Relaxed crystal structures

HgIn2Te4 (I-4), relaxed in r2SCAN:
{"group": "I-4", "cell": {"a": 6.356, "c": 12.567}, "sites": [["Hg", "2a", 0, 0, 0], ["In", "2b", 0, 0, 0.5], ["In", "2c", 0, 0.5, 0.25], ["Te", "8g", 0.2258, 0.2688, 0.6369]]}

BaInAlTe4 (I222), relaxed in r2SCAN:
{"group": "I222", "cell": {"a": 8.729, "b": 8.59, "c": 6.969}, "sites": [["Ba", "2a", 0, 0, 0], ["Al", "2b", 0.5, 0, 0], ["In", "2d", 0, 0.5, 0], ["Te", "8k", 0.3322, 0.1747, 0.2316]]}
